Relaxed crystal structures

Pb4Te3Se (R3m), relaxed in r2SCAN+rVV10:
{"group": "R3m", "cell": {"a": 9.085, "c": 11.21}, "sites": [["Pb", "3a", 0, 0, 0.5], ["Pb", "9b", 0.5103, 0.4897, 0.4877], ["Te", "9b", 0.4997, 0.5003, 0.0029], ["Se", "3a", 0, 0, 0.0088]]}

Pb2TeSe (Pm), relaxed in r2SCAN+rVV10:
{"group": "Pm", "cell": {"a": 4.518, "b": 4.466, "c": 6.374, "beta": 90.43}, "sites": [["Pb", "1a", 0.025, 0, 0], ["Pb", "1b", 0.4799, 0.5, 0.4733], ["Te", "1a", 0.9732, 0, 0.5075], ["Se", "1b", 0.4693, 0.5, 0.0093]]}

Pb3Te2Se (Imm2), relaxed in r2SCAN+rVV10:
{"group": "Imm2", "cell": {"a": 4.506, "b": 19.103, "c": 4.556}, "sites": [["Pb", "2a", 0, 0, 0.955], ["Pb", "4d", 0, 0.3392, -0.0046], ["Te", "4d", 0, 0.1683, 0.0054], ["Se", "2b", 0, 0.5, 0.0181]]}

Pb3Te2Se (Imm2), relaxed in r2SCAN:
{"group": "Imm2", "cell": {"a": 4.535, "b": 19.227, "c": 4.607}, "sites": [["Pb", "2a", 0, 0, 0.95], ["Pb", "4d", 0, 0.3389, -0.004], ["Te", "4d", 0, 0.1681, 0.0121], ["Se", "2b", 0, 0.5, 0.028]]}

Pb3Te2Se (Imm2), relaxed in r2SCAN+rVV10:
{"group": "Imm2", "cell": {"a": 4.503, "b": 13.5, "c": 6.421}, "sites": [["Pb", "2a", 0, 0, 0.477], ["Pb", "4d", 0, 0.3432, 0.4974], ["Te", "4d", 0, 0.3289, 0.002], ["Se", "2a", 0, 0, 0.0119]]}
